Relaxed structures from a DFT study of the aqueous equilibrium [Ce(SO4)2(H2O)5] ⇌ [Ce(SO4)2(OH)(H2O)3]⁻ + H2O + H⁺; ligand, in any protonation state: sulfate

They can include metastable forms and fragments. Learned potentials proposed many of the starting structures.

A dissolved species with 12 outer waters (1 Ce, 34 H, 25 O and 2 S atoms, singlet), relaxed in B3LYP-D4 in a continuum of water:
62
pbc="F F F"
Ce -1.204 -0.022 0.284
O -0.144 -0.178 2.439
S -1.317 0.13 3.365
O -2.382 0.446 2.335
O -1.672 -1.021 4.172
O -1.008 1.312 4.171
O -1.736 -2.217 1.2
S -2.942 -2.582 0.354
O -3.131 -1.272 -0.41
O -2.581 -3.64 -0.589
O -4.099 -2.886 1.169
O -0.534 2.301 0.746
O -0.446 -1.946 -1.36
O 1.194 -0.048 0.008
O -0.91 0.997 -1.905
O -3.124 1.484 -0.101
H 0.029 2.522 1.53
H -0.085 2.718 -0.034
H 0.445 -2.296 -1.108
H -1.048 -2.718 -1.308
H 1.505 0.128 -0.922
H 1.757 0.528 0.609
H -0.759 0.428 -2.698
H -0.268 1.748 -1.933
H -2.863 2.392 0.121
H -3.512 1.523 -1.023
O 4.06 -0.713 2.66
H 4.557 -1.191 1.979
H 3.271 -1.282 2.858
O 0.94 2.797 2.977
H 0.299 2.347 3.576
H 1.014 3.711 3.289
O 3.284 2.91 -0.728
H 3.828 2.393 -1.341
H 3.21 2.353 0.085
O 0.519 -3.9 1.66
H -0.304 -3.385 1.527
H 1.074 -3.652 0.892
O 0.717 3.128 -1.505
H 0.56 4.009 -1.876
H 1.686 3.079 -1.28
O -4.223 1.531 -2.532
H -3.976 0.637 -2.885
H -3.775 2.166 -3.112
O 2.135 0.305 -2.493
H 1.527 -0.171 -3.082
H 1.999 1.24 -2.714
O 2.792 1.403 1.508
H 2.243 1.879 2.171
H 3.306 0.701 1.982
O 1.764 -2.008 3.305
H 1.419 -2.776 2.793
H 1.133 -1.296 3.066
O -3.526 -1.016 -3.192
H -3.396 -1.234 -2.247
H -2.62 -1.007 -3.564
O 1.985 -2.696 -0.393
H 2.038 -1.768 -0.081
H 2.765 -2.843 -0.949
O -0.771 -0.896 -3.823
H -0.504 -1.482 -3.075
H -0.193 -1.103 -4.572

A dissolved species (1 Ce, 11 H, 14 O and 2 S atoms, charge -1, singlet), relaxed in B3LYP-D4 in a continuum of water:
28
pbc="F F F"
Ce -0.226 -0.265 -0.414
O 0.813 -1.982 0.96
S 0.218 -3.243 0.36
O -0.435 -2.692 -0.888
O 1.249 -4.219 0.046
O -0.816 -3.769 1.265
O 0.361 1.872 -1.025
S 0.777 3.168 -0.321
O -0.161 3.332 0.822
O 2.157 2.964 0.165
O 0.674 4.268 -1.273
O 2.311 0.218 0.098
O -2.101 -1.286 0.975
O -1.517 -0.398 -2.056
O -2.163 1.405 0.212
O 0.083 0.8 1.946
O 1.406 -0.767 -2.284
H 2.562 -0.184 0.944
H 2.435 1.192 0.205
H -1.905 -2.182 1.325
H -2.404 -0.752 1.726
H -1.867 -1.225 -2.423
H -1.718 2.254 0.424
H -2.681 1.58 -0.589
H -0.64 0.543 2.54
H -0.001 1.775 1.84
H 2.291 -0.77 -1.88
H 1.295 -1.637 -2.699

A dissolved species (1 Ce, 9 H, 13 O and 2 S atoms, charge -1, singlet), relaxed in B3LYP-D4 in a continuum of water:
25
pbc="F F F"
Ce 0.169 0.42 0.412
O -1.698 0.389 1.945
S -2.86 0.55 0.979
O -3.867 -0.478 1.178
O -3.391 1.915 1.093
O -2.154 0.389 -0.353
O -0.096 -1.82 0.574
S 0.274 -3.137 -0.128
O -0.417 -4.226 0.552
O -0.15 -2.995 -1.538
O 1.746 -3.258 -0.032
O 1.233 0.83 2.165
O 1.452 2.089 -0.979
O 0.041 -0.347 -2.006
O -0.714 2.827 0.688
O 2.412 -0.644 -0.119
H 1.947 0.268 2.509
H -1.683 2.848 0.846
H -0.77 0 -2.411
H 2.347 -1.635 -0.114
H 2.036 2.69 -0.488
H 2.779 -0.407 -0.985
H -0.069 -1.335 -1.999
H -0.568 3.363 -0.108
H 2.001 1.704 -1.681

A dissolved species (1 Ce, 7 H, 12 O and 2 S atoms, charge -1, singlet), relaxed in B3LYP-D4 in a continuum of water:
22
pbc="F F F"
Ce -0.315 -0.546 0.246
O 1.057 0.957 -0.734
S 1.388 2.466 -0.653
O 0.125 3.183 -0.933
O 2.422 2.751 -1.638
O 1.842 2.715 0.732
O 0.271 -2.347 -1.205
S -0.778 -2.185 -2.303
O -1.53 -0.97 -1.773
O -0.141 -1.881 -3.576
O -1.65 -3.35 -2.352
O -1.731 1.461 -0.019
O 1.616 -1.793 1.231
O -1.727 -1.446 1.484
O 0.516 0.843 2.126
H 1.044 1.612 1.778
H 1.722 -1.719 2.194
H -2.176 1.77 0.786
H -2.263 -2.22 1.238
H -1.191 2.225 -0.356
H -0.171 1.216 2.701
H 1.67 -2.741 1.026

A dissolved species (1 Ce, 5 H, 11 O and 2 S atoms, charge -1, singlet), relaxed in B3LYP-D4 in a continuum of water:
19
pbc="F F F"
Ce 0.003 -0.009 0.426
O -0.097 -0.415 -1.906
S -1.258 -1.412 -1.96
O -1.76 -1.314 -0.529
O -0.727 -2.753 -2.205
O -2.265 -0.99 -2.912
O 0.444 2.329 0.369
S -0.979 2.887 0.357
O -1.768 1.581 0.357
O -1.227 3.635 -0.866
O -1.242 3.646 1.57
O -0.101 -0.332 2.475
O 0.972 -2.345 0.148
O 2.459 0.293 0.19
H 2.856 1.091 0.577
H 0.241 0.304 3.129
H 0.581 -2.833 -0.605
H 3.024 -0.45 0.459
H 0.844 -2.912 0.926

A dissolved species (1 Ce, 11 H, 14 O and 2 S atoms, charge -1, singlet), relaxed in B3LYP-D4 in a continuum of water:
28
pbc="F F F"
Ce -0.385 -0.094 0.197
O -0.305 1.714 -1.188
S -0.53 2.139 -2.647
O -1.929 1.784 -2.977
O 0.417 1.348 -3.466
O -0.285 3.573 -2.75
O 1.891 -0.394 0.278
S 3.092 -0.359 1.23
O 3.137 1.007 1.803
O 2.822 -1.361 2.287
O 4.296 -0.675 0.469
O -2.428 -0.277 -1.316
O 0.556 1.72 1.653
O -1.024 -2.526 0.024
O 0.356 -0.993 -2.1
O -1.988 0.399 1.463
O 0.14 -1.389 2.313
H -1.168 -2.912 0.903
H -1.918 0.547 2.42
H 0.145 1.79 2.529
H -0.222 -0.993 3.121
H -0.321 -1.557 -2.506
H -3.241 -0.144 -0.804
H -2.403 0.461 -1.982
H -1.828 -2.711 -0.488
H 1.53 1.596 1.81
H 0.472 -0.231 -2.724
H 1.121 -1.461 2.452

A dissolved species (1 Ce, 13 H, 15 O and 2 S atoms, charge -1, singlet), relaxed in B3LYP-D4 in a continuum of water:
31
pbc="F F F"
Ce 0.293 0.08 -0.042
O 0.734 -2.089 -0.647
S 1.923 -2.956 -1.08
O 2.769 -3.139 0.124
O 2.654 -2.199 -2.12
O 1.405 -4.226 -1.582
O -2.546 2.225 -1.488
S -2.502 0.895 -2.158
O -1.114 0.322 -1.875
O -3.484 -0.023 -1.542
O -2.676 1.01 -3.602
O 1.245 1.812 1.604
O -1.871 -1.351 0.204
O 0.161 2.592 -0.911
O 2.354 -0.788 1.368
O 1.888 0.323 -1.348
O -0.157 -0.795 2.357
O -1.665 1.495 1.059
H 0.494 2.319 1.956
H 1.659 1.402 2.381
H -2.206 -1.395 1.112
H -2.596 -0.962 -0.343
H 0.331 3.276 -0.246
H -0.768 2.732 -1.199
H 2.625 -1.675 1.014
H 3.124 -0.212 1.24
H 2.306 -0.479 -1.745
H -0.651 -0.181 2.924
H 0.742 -0.834 2.728
H -2.182 1.889 0.32
H -2.291 0.931 1.538

A dissolved species (1 Ce, 11 H, 14 O and 2 S atoms, charge -1, singlet), relaxed in B3LYP-D4 in a continuum of water:
28
pbc="F F F"
Ce -0.415 -0.107 0.225
O -0.127 1.694 -1.134
S -0.127 2.112 -2.612
O -1.49 1.844 -3.124
O 0.867 1.254 -3.295
O 0.221 3.527 -2.688
O 1.85 -0.123 0.625
S 2.878 0.029 1.752
O 2.661 1.37 2.346
O 2.581 -1.033 2.742
O 4.215 -0.109 1.183
O -2.208 -0.285 -1.624
O 0.056 1.736 1.853
O -0.989 -2.559 0.002
O 0.704 -1.043 -1.876
O -2.269 0.239 1.16
O -0.051 -1.381 2.369
H -1.276 -2.948 0.844
H -3.075 0.173 0.623
H -0.48 1.697 2.66
H -0.573 -1.045 3.115
H 0.149 -1.678 -2.354
H -2.077 0.46 -2.267
H -2.148 -1.094 -2.155
H -1.645 -2.834 -0.659
H 1.007 1.737 2.144
H 0.857 -0.294 -2.51
H 0.902 -1.338 2.652

A dissolved species (1 Ce, 9 H, 13 O and 2 S atoms, charge -1, singlet), relaxed in B3LYP-D4 in a continuum of water:
25
pbc="F F F"
Ce 0.76 -0.371 -0.222
O 0.821 1.898 -0.101
S 0.053 3.136 -0.595
O -1.349 2.964 -0.16
O 0.673 4.321 -0.013
O 0.156 3.118 -2.073
O -0.293 -1.984 0.995
S -1.307 -2.122 2.144
O -1.6 -3.539 2.327
O -0.667 -1.523 3.338
O -2.504 -1.349 1.745
O -1.592 0.277 -0.187
O 0.729 0.541 -2.533
O 2.742 -1.021 -0.318
O 0.096 -2.182 -1.839
O 1.042 0.206 2.189
H -1.706 1.256 -0.077
H -2.083 -0.197 0.535
H 0.141 0.109 -3.173
H 0.502 1.509 -2.543
H 3.455 -0.433 -0.625
H 0.709 -2.371 -2.568
H -0.065 -3.033 -1.399
H 0.83 1.134 2.378
H 0.455 -0.345 2.772

A dissolved species (1 Ce, 7 H, 12 O and 2 S atoms, charge -1, singlet), relaxed in B3LYP-D4 in a continuum of water:
22
pbc="F F F"
Ce -0.309 0.238 -0.134
O -1.806 -1.246 -1.294
S -2.857 -1.471 -0.216
O -4.146 -0.935 -0.631
O -2.91 -2.875 0.168
O -2.265 -0.629 0.913
O 0.892 -0.722 1.762
S 1.816 -1.671 1.021
O 1.79 -3.005 1.592
O 1.191 -1.648 -0.367
O 3.161 -1.085 0.958
O -0.54 1.675 1.922
O -1.205 1.971 -0.884
O 1.978 1.331 -0.046
O 0.517 0.229 -2.519
H -0.422 2.629 1.787
H 0.076 1.429 2.632
H -1.871 2.513 -0.43
H 2.274 1.655 -0.912
H 2.669 0.7 0.253
H 1.383 -0.191 -2.649
H 0.585 1.107 -2.928

A dissolved species (1 Ce, 11 H, 14 O and 2 S atoms, charge -1, singlet), relaxed in B3LYP-D4 in a continuum of water:
28
pbc="F F F"
Ce 0.616 -0.431 -0.204
O 1.383 1.719 -0.475
S 0.81 3.129 -0.293
O 1.738 4.087 -0.883
O -0.505 3.126 -0.992
O 0.626 3.33 1.157
O 0.182 -1.929 1.449
S -0.888 -2.181 2.528
O -0.492 -3.364 3.288
O -0.934 -0.966 3.365
O -2.163 -2.386 1.804
O -1.503 0.956 0.365
O -0.419 0.569 -2.359
O 2.637 -0.943 -0.014
O 1.078 -2.006 -2.115
O 0.841 0.687 2.041
O -1.456 -1.806 -0.755
H -1.428 1.825 -0.096
H -2.306 0.542 0.014
H 0.201 0.512 -3.104
H -0.524 1.528 -2.181
H 3.337 -0.552 -0.564
H 1.932 -1.902 -2.566
H 0.41 -2.066 -2.817
H 0.678 1.654 1.968
H 0.173 0.303 2.654
H -1.898 -2.055 0.095
H -2.128 -1.38 -1.309

A dissolved species (1 Ce, 9 H, 13 O and 2 S atoms, charge -1, singlet), relaxed in B3LYP-D4 in a continuum of water:
25
pbc="F F F"
Ce 0.758 -0.343 -0.48
O 0.656 1.925 -0.67
S -0.04 3.128 -0.009
O 0.313 4.328 -0.759
O -1.494 2.849 -0.056
O 0.446 3.175 1.387
O -0.059 -1.826 1.022
S -0.991 -1.878 2.249
O -1.094 -3.267 2.682
O -0.373 -1.013 3.277
O -2.292 -1.331 1.806
O -1.625 0.179 -0.323
O 0.473 0.216 -2.938
O 2.799 -0.679 -0.75
O 0.336 -2.505 -1.733
O 1.179 0.59 1.75
H -1.754 1.156 -0.192
H -2.033 -0.29 0.452
H 0.186 1.137 -3.055
H -0.16 -0.322 -3.44
H 3.26 -1.398 -0.283
H 0.374 -2.524 -2.703
H -0.474 -2.981 -1.489
H 0.947 1.552 1.802
H 0.661 0.12 2.452

A dissolved species (1 Ce, 9 H, 13 O and 2 S atoms, charge -1, singlet), relaxed in B3LYP-D4 in a continuum of water:
25
pbc="F F F"
Ce -0.221 0.204 0.283
O 1.591 -1.389 0.555
S 2.726 -0.677 -0.165
O 2.109 0.681 -0.414
O 3.906 -0.586 0.68
O 2.985 -1.345 -1.447
O -2.26 0.018 -1.124
S -2.483 -1.471 -1.005
O -3.828 -1.783 -0.548
O -1.448 -1.838 0.05
O -2.138 -2.13 -2.271
O -1.676 1.331 1.318
O 0.306 -0.656 -2.149
O 1.08 1.661 1.934
O -0.196 2.283 -1.153
O -0.298 -0.912 2.577
H -2.583 1.359 0.972
H 1.187 -1.079 -2.213
H -0.347 -1.312 -2.467
H 1.803 2.133 1.49
H 0.554 2.34 2.387
H -1.084 2.622 -1.353
H 0.226 2.139 -2.016
H 0.565 -1.308 2.784
H -0.476 -0.285 3.297

A dissolved species (1 Ce, 11 H, 14 O and 2 S atoms, charge -1, singlet), relaxed in B3LYP-D4 in a continuum of water:
28
pbc="F F F"
Ce 0.124 0.155 0.259
O -1.759 1.453 1.323
S -0.944 2.614 1.839
O 0.395 2.363 1.157
O -1.503 3.894 1.436
O -0.774 2.486 3.293
O 2.297 -0.803 -2.815
S 1.243 -1.79 -2.49
O 0.159 -1.036 -1.713
O 0.631 -2.353 -3.694
O 1.756 -2.845 -1.587
O -0.003 -0.23 2.789
O 2.159 -0.14 0.685
O -2.094 -1.128 0.362
O 0.513 -2.34 0.802
O 1.528 1.468 -1.465
O -1.371 1.399 -1.435
H -1.542 0.878 -2.236
H 0.943 1.987 -2.04
H 0.833 -0.555 3.16
H 2.473 -0.869 1.243
H 0.982 -2.687 0.001
H -2.345 -1.522 -0.489
H -2.82 -0.527 0.597
H 1.908 0.763 -2.046
H -2.241 1.583 -1.047
H -0.335 -2.81 0.83
H -0.214 0.591 3.282
